Relaxed structures from a DFT study of SiHOC(CH3)(CHC(CH3)(O)) adsorbed on Ru(10-15)

They can include metastable forms and reference structures, such as a clean host or a free molecule. Learned potentials proposed many of the starting structures, and made any amorphous part.

A slab (C5H8O2Ru80Si), relaxed in rev-vdW-DF2 with the first 40 atoms held:
96
Lattice="12.5651 0 0 -1.1695 10.7792 0 0 0 25" pbc="T T F"
Ru 6.883 0.747 6
Ru 6.591 3.442 6
Ru 6.299 6.136 6
Ru 6.006 8.831 6
Ru 0.308 0.034 6.134
Ru 0.016 2.728 6.134
Ru -0.276 5.423 6.134
Ru -0.569 8.118 6.134
Ru 4.544 1.856 6.803
Ru 4.252 4.551 6.803
Ru 3.96 7.246 6.803
Ru 3.667 9.941 6.803
Ru 10.535 1.143 6.937
Ru 10.242 3.838 6.937
Ru 9.95 6.533 6.937
Ru 9.657 9.227 6.937
Ru 2.498 0.271 7.607
Ru 2.205 2.966 7.607
Ru 1.913 5.661 7.607
Ru 1.621 8.355 7.607
Ru 8.196 2.252 7.741
Ru 7.903 4.947 7.741
Ru 7.611 7.642 7.741
Ru 7.318 10.337 7.741
Ru 0.159 1.381 8.411
Ru -0.134 4.075 8.411
Ru -0.426 6.77 8.411
Ru -0.718 9.465 8.411
Ru 6.149 0.667 8.544
Ru 5.857 3.362 8.544
Ru 5.564 6.057 8.544
Ru 5.272 8.752 8.544
Ru 10.385 2.49 9.214
Ru 10.092 5.185 9.214
Ru 9.8 7.88 9.214
Ru 9.508 10.574 9.214
Ru 3.81 1.777 9.348
Ru 3.518 4.471 9.348
Ru 3.225 7.166 9.348
Ru 2.933 9.861 9.348
Ru 8.357 0.904 9.996
Ru 8.048 3.599 10.011
Ru 7.762 6.297 10.018
Ru 7.463 8.987 10.018
Ru 1.76 0.191 10.116
Ru 1.481 2.881 10.126
Ru 1.187 5.584 10.125
Ru 0.876 8.279 10.124
Ru 6.005 2.015 10.786
Ru 5.707 4.712 10.786
Ru 5.399 7.401 10.808
Ru 5.121 10.101 10.795
Ru 11.969 1.306 10.911
Ru 11.672 3.993 10.929
Ru 11.378 6.685 10.919
Ru 11.086 9.38 10.924
Ru 3.334 5.803 11.637
Ru 3.067 8.488 11.579
Ru 3.917 0.428 11.66
Ru 9.622 2.409 11.744
Ru 3.64 3.123 11.651
Ru 9.327 5.099 11.74
Ru 9.03 7.787 11.752
Ru 8.733 10.494 11.758
Ru 1.558 1.54 12.335
Ru 1.277 4.222 12.325
Ru 0.961 6.893 12.344
Ru 7.617 0.86 12.453
Ru 7.252 3.509 12.468
Ru 6.997 6.227 12.457
Ru 6.678 8.92 12.484
Ru 0.695 9.626 12.463
Ru 11.879 2.647 13.068
Ru 11.577 5.35 13.069
Ru 11.228 7.994 13.094
Ru 10.933 10.77 13.083
Ru 5.341 1.91 13.217
Ru 4.485 10.087 13.25
Ru 5.002 4.614 13.271
Ru 4.669 7.306 13.361
Si 2.484 8.96 13.874
H -0.442 9.528 13.912
H 1.699 5.74 14.815
H 7.85 6.085 15.066
O 5.448 4.977 15.197
C 3.341 7.077 15.22
H 3.16 4.918 15.448
C 5.722 6.258 15.399
O 2.501 8.211 15.384
C 2.557 5.829 15.503
C 4.722 7.263 15.562
C 7.149 6.558 15.775
H 7.351 7.636 15.814
H 5.04 8.227 15.965
H 2.149 5.924 16.526
H 7.346 6.109 16.764

A slab (C5H8O2Ru80Si), relaxed in rev-vdW-DF2 with the first 40 atoms held:
96
Lattice="12.5651 0 0 -1.1695 10.7792 0 0 0 25" pbc="T T F"
Ru 6.883 0.747 6
Ru 6.591 3.442 6
Ru 6.299 6.136 6
Ru 6.006 8.831 6
Ru 0.308 0.034 6.134
Ru 0.016 2.728 6.134
Ru -0.276 5.423 6.134
Ru -0.569 8.118 6.134
Ru 4.544 1.856 6.803
Ru 4.252 4.551 6.803
Ru 3.96 7.246 6.803
Ru 3.667 9.941 6.803
Ru 10.535 1.143 6.937
Ru 10.242 3.838 6.937
Ru 9.95 6.533 6.937
Ru 9.657 9.227 6.937
Ru 2.498 0.271 7.607
Ru 2.205 2.966 7.607
Ru 1.913 5.661 7.607
Ru 1.621 8.355 7.607
Ru 8.196 2.252 7.741
Ru 7.903 4.947 7.741
Ru 7.611 7.642 7.741
Ru 7.318 10.337 7.741
Ru 0.159 1.381 8.411
Ru -0.134 4.075 8.411
Ru -0.426 6.77 8.411
Ru -0.718 9.465 8.411
Ru 6.149 0.667 8.544
Ru 5.857 3.362 8.544
Ru 5.564 6.057 8.544
Ru 5.272 8.752 8.544
Ru 10.385 2.49 9.214
Ru 10.092 5.185 9.214
Ru 9.8 7.88 9.214
Ru 9.508 10.574 9.214
Ru 3.81 1.777 9.348
Ru 3.518 4.471 9.348
Ru 3.225 7.166 9.348
Ru 2.933 9.861 9.348
Ru 8.337 0.915 10.004
Ru 8.051 3.604 10.011
Ru 7.746 6.281 10.009
Ru 7.464 8.992 10.019
Ru 1.765 0.192 10.121
Ru 1.468 2.888 10.111
Ru 1.181 5.573 10.112
Ru 0.885 8.28 10.124
Ru 6.005 2.021 10.8
Ru 5.706 4.707 10.821
Ru 5.412 7.414 10.82
Ru 5.126 10.1 10.792
Ru 11.675 3.997 10.924
Ru 11.385 6.693 10.942
Ru 11.098 9.381 10.94
Ru 11.972 1.291 10.964
Ru 3.638 3.122 11.643
Ru 3.326 5.805 11.593
Ru 3.04 8.51 11.638
Ru 3.929 0.427 11.659
Ru 9.625 2.415 11.729
Ru 9.341 5.092 11.726
Ru 9.051 7.755 11.701
Ru 8.735 10.53 11.739
Ru 1.599 1.543 12.328
Ru 1.271 4.221 12.329
Ru 1.017 6.905 12.321
Ru 0.696 9.632 12.346
Ru 7.537 0.837 12.478
Ru 7.248 3.509 12.479
Ru 7.007 6.218 12.544
Ru 6.667 8.939 12.505
Ru 11.921 2.644 13.117
Ru 11.606 5.33 13.081
Ru 11.339 8.048 13.099
Ru 5.313 1.949 13.226
Ru 4.44 10.041 13.22
Ru 11.013 10.751 13.173
Ru 4.985 4.568 13.28
Ru 4.689 7.368 13.275
Si 9.214 9.125 13.69
H 11.793 1.289 14.338
H 10.286 6.576 14.725
O 4.686 5.973 14.831
C 7.035 6.376 14.94
O 8.291 8.423 15.018
C 5.666 6.919 15.099
C 8.23 7.075 15.106
H 7.108 5.308 15.186
C 9.481 6.379 15.497
H 9.345 5.295 15.595
H 4.311 8.148 16.243
H 6.009 8.721 16.215
C 5.364 7.833 16.259
H 9.868 6.804 16.437
H 5.556 7.31 17.213

A slab (C5H8O2Ru80Si), relaxed in rev-vdW-DF2 with the first 40 atoms held:
96
Lattice="12.5651 0 0 -1.1695 10.7792 0 0 0 25" pbc="T T F"
Ru 6.883 0.747 6
Ru 6.591 3.442 6
Ru 6.299 6.136 6
Ru 6.006 8.831 6
Ru 0.308 0.034 6.134
Ru 0.016 2.728 6.134
Ru -0.276 5.423 6.134
Ru -0.569 8.118 6.134
Ru 4.544 1.856 6.803
Ru 4.252 4.551 6.803
Ru 3.96 7.246 6.803
Ru 3.667 9.941 6.803
Ru 10.535 1.143 6.937
Ru 10.242 3.838 6.937
Ru 9.95 6.533 6.937
Ru 9.657 9.227 6.937
Ru 2.498 0.271 7.607
Ru 2.205 2.966 7.607
Ru 1.913 5.661 7.607
Ru 1.621 8.355 7.607
Ru 8.196 2.252 7.741
Ru 7.903 4.947 7.741
Ru 7.611 7.642 7.741
Ru 7.318 10.337 7.741
Ru 0.159 1.381 8.411
Ru -0.134 4.075 8.411
Ru -0.426 6.77 8.411
Ru -0.718 9.465 8.411
Ru 6.149 0.667 8.544
Ru 5.857 3.362 8.544
Ru 5.564 6.057 8.544
Ru 5.272 8.752 8.544
Ru 10.385 2.49 9.214
Ru 10.092 5.185 9.214
Ru 9.8 7.88 9.214
Ru 9.508 10.574 9.214
Ru 3.81 1.777 9.348
Ru 3.518 4.471 9.348
Ru 3.225 7.166 9.348
Ru 2.933 9.861 9.348
Ru 8.345 0.905 10.006
Ru 8.029 3.577 10.023
Ru 7.755 6.294 10.024
Ru 7.46 8.996 10.003
Ru 1.767 0.188 10.118
Ru 1.479 2.873 10.107
Ru 1.18 5.58 10.123
Ru 0.886 8.271 10.121
Ru 5.997 2.026 10.787
Ru 5.72 4.699 10.791
Ru 5.409 7.419 10.784
Ru 5.122 10.101 10.8
Ru 11.971 1.297 10.936
Ru 11.69 3.988 10.937
Ru 11.388 6.69 10.954
Ru 11.093 9.358 10.956
Ru 3.625 3.109 11.633
Ru 3.329 5.818 11.627
Ru 3.935 0.424 11.666
Ru 9.64 2.39 11.732
Ru 9.367 5.041 11.671
Ru 9.032 7.824 11.73
Ru 3.031 8.518 11.653
Ru 8.752 10.489 11.733
Ru 1.56 1.523 12.332
Ru 1.334 4.205 12.316
Ru 0.696 9.614 12.341
Ru 0.989 6.924 12.351
Ru 7.549 0.844 12.467
Ru 6.923 6.285 12.522
Ru 6.68 8.973 12.459
Ru 7.344 3.604 12.591
Ru 11.905 2.642 13.092
Ru 11.655 5.312 13.095
Ru 11.004 10.747 13.101
Ru 5.302 1.913 13.219
Ru 4.707 7.328 13.214
Ru 11.284 8.024 13.189
Ru 4.442 10.048 13.227
Ru 4.989 4.588 13.257
Si 9.501 6.325 13.685
C 7.941 4.306 14.646
O 6.16 6.716 14.634
H 10.287 7.703 14.577
H 9.733 3.114 14.864
O 8.617 5.563 14.893
C 6.518 4.354 15.041
C 5.7 5.523 15.126
H 8.236 2.239 15.269
C 8.74 3.215 15.334
H 6.175 3.505 15.641
H 3.823 6.312 15.854
C 4.623 5.628 16.176
H 8.887 3.485 16.396
H 4.177 4.647 16.392
H 5.06 6.026 17.109

A slab (C5H8O2Ru80Si), relaxed in rev-vdW-DF2 with the first 40 atoms held:
96
Lattice="12.5651 0 0 -1.1695 10.7792 0 0 0 25" pbc="T T F"
Ru 6.883 0.747 6
Ru 6.591 3.442 6
Ru 6.299 6.136 6
Ru 6.006 8.831 6
Ru 0.308 0.034 6.134
Ru 0.016 2.728 6.134
Ru -0.276 5.423 6.134
Ru -0.569 8.118 6.134
Ru 4.544 1.856 6.803
Ru 4.252 4.551 6.803
Ru 3.96 7.246 6.803
Ru 3.667 9.941 6.803
Ru 10.535 1.143 6.937
Ru 10.242 3.838 6.937
Ru 9.95 6.533 6.937
Ru 9.657 9.227 6.937
Ru 2.498 0.271 7.607
Ru 2.205 2.966 7.607
Ru 1.913 5.661 7.607
Ru 1.621 8.355 7.607
Ru 8.196 2.252 7.741
Ru 7.903 4.947 7.741
Ru 7.611 7.642 7.741
Ru 7.318 10.337 7.741
Ru 0.159 1.381 8.411
Ru -0.134 4.075 8.411
Ru -0.426 6.77 8.411
Ru -0.718 9.465 8.411
Ru 6.149 0.667 8.544
Ru 5.857 3.362 8.544
Ru 5.564 6.057 8.544
Ru 5.272 8.752 8.544
Ru 10.385 2.49 9.214
Ru 10.092 5.185 9.214
Ru 9.8 7.88 9.214
Ru 9.508 10.574 9.214
Ru 3.81 1.777 9.348
Ru 3.518 4.471 9.348
Ru 3.225 7.166 9.348
Ru 2.933 9.861 9.348
Ru 8.348 0.905 10.01
Ru 8.027 3.573 10.014
Ru 7.757 6.295 10.001
Ru 7.452 9 10.004
Ru 1.768 0.191 10.118
Ru 1.475 2.877 10.111
Ru 1.18 5.579 10.127
Ru 0.891 8.274 10.126
Ru 5.999 2.022 10.785
Ru 5.714 4.699 10.787
Ru 5.409 7.421 10.797
Ru 5.123 10.097 10.8
Ru 11.967 1.301 10.937
Ru 11.693 3.995 10.94
Ru 11.385 6.692 10.962
Ru 11.1 9.366 10.954
Ru 3.627 3.107 11.63
Ru 3.334 5.835 11.627
Ru 3.932 0.421 11.669
Ru 9.633 2.394 11.742
Ru 9.358 5.039 11.663
Ru 9.034 7.843 11.703
Ru 3.054 8.498 11.663
Ru 8.75 10.486 11.733
Ru 1.557 1.528 12.335
Ru 1.324 4.21 12.326
Ru 0.708 9.623 12.34
Ru 0.98 6.919 12.36
Ru 7.558 0.845 12.468
Ru 6.983 6.235 12.464
Ru 6.662 8.955 12.475
Ru 7.304 3.601 12.593
Ru 11.9 2.645 13.09
Ru 11.618 5.316 13.12
Ru 11.008 10.75 13.101
Ru 5.307 1.904 13.22
Ru 11.297 8.06 13.189
Ru 4.448 10.047 13.232
Ru 4.956 4.569 13.252
Ru 4.721 7.301 13.28
Si 9.507 6.423 13.628
O 8.046 5.994 14.491
H 10.263 7.914 14.547
C 7.626 4.592 14.608
H 9.605 3.788 14.989
C 6.221 4.522 15.087
O 5.356 6.849 15.121
C 5.207 5.525 15.291
C 8.608 3.807 15.454
H 8.271 2.767 15.57
H 6.024 3.592 15.632
H 3.095 5.625 15.723
C 3.999 5.146 16.125
H 3.84 4.059 16.164
H 8.689 4.274 16.454
H 4.149 5.519 17.153

A slab (C5H8O2Ru80Si), relaxed in rev-vdW-DF2 with the first 40 atoms held:
96
Lattice="12.5651 0 0 -1.1695 10.7792 0 0 0 25" pbc="T T F"
Ru 6.883 0.747 6
Ru 6.591 3.442 6
Ru 6.299 6.136 6
Ru 6.006 8.831 6
Ru 0.308 0.034 6.134
Ru 0.016 2.728 6.134
Ru -0.276 5.423 6.134
Ru -0.569 8.118 6.134
Ru 4.544 1.856 6.803
Ru 4.252 4.551 6.803
Ru 3.96 7.246 6.803
Ru 3.667 9.941 6.803
Ru 10.535 1.143 6.937
Ru 10.242 3.838 6.937
Ru 9.95 6.533 6.937
Ru 9.657 9.227 6.937
Ru 2.498 0.271 7.607
Ru 2.205 2.966 7.607
Ru 1.913 5.661 7.607
Ru 1.621 8.355 7.607
Ru 8.196 2.252 7.741
Ru 7.903 4.947 7.741
Ru 7.611 7.642 7.741
Ru 7.318 10.337 7.741
Ru 0.159 1.381 8.411
Ru -0.134 4.075 8.411
Ru -0.426 6.77 8.411
Ru -0.718 9.465 8.411
Ru 6.149 0.667 8.544
Ru 5.857 3.362 8.544
Ru 5.564 6.057 8.544
Ru 5.272 8.752 8.544
Ru 10.385 2.49 9.214
Ru 10.092 5.185 9.214
Ru 9.8 7.88 9.214
Ru 9.508 10.574 9.214
Ru 3.81 1.777 9.348
Ru 3.518 4.471 9.348
Ru 3.225 7.166 9.348
Ru 2.933 9.861 9.348
Ru 8.332 0.897 9.999
Ru 8.043 3.602 10.015
Ru 7.74 6.302 9.994
Ru 7.468 8.993 10.006
Ru 1.767 0.193 10.113
Ru 1.477 2.885 10.127
Ru 1.183 5.591 10.131
Ru 0.896 8.283 10.114
Ru 6.008 2.017 10.8
Ru 5.714 4.703 10.808
Ru 5.412 7.407 10.803
Ru 5.125 10.094 10.803
Ru 11.968 1.297 10.941
Ru 11.385 6.693 10.936
Ru 11.087 9.385 10.923
Ru 11.673 3.997 10.953
Ru 3.639 3.116 11.635
Ru 3.341 5.815 11.646
Ru 3.052 8.497 11.647
Ru 3.917 0.417 11.651
Ru 9.633 2.36 11.732
Ru 9.349 5.162 11.692
Ru 9.033 7.793 11.706
Ru 8.753 10.485 11.732
Ru 1.582 1.509 12.33
Ru 1.288 4.179 12.319
Ru 0.709 9.649 12.312
Ru 1.007 6.941 12.368
Ru 7.543 0.796 12.473
Ru 6.952 6.224 12.472
Ru 6.677 8.907 12.473
Ru 7.307 3.518 12.588
Ru 11.86 2.618 13.113
Ru 11.022 10.717 13.083
Ru 5.314 1.895 13.238
Ru 5.007 4.672 13.239
Ru 11.662 5.313 13.207
Ru 4.736 7.323 13.235
Ru 11.268 8.057 13.153
Ru 4.432 10.024 13.231
Si 9.592 3.865 13.683
H 6.167 3.393 14.079
O 0.653 6.422 14.387
C -0.291 7.33 14.905
C 10.972 6.678 15.026
O 9.624 4.615 15.213
C 10.915 5.211 15.193
H 10.072 7.247 15.306
H 1.108 8.88 15.436
C 0.269 8.324 15.882
H 11.875 3.461 16.001
C 11.826 4.544 16.198
H 0.276 4.956 16.176
H -0.502 9.043 16.194
H 0.638 7.795 16.78
H 11.393 4.683 17.205
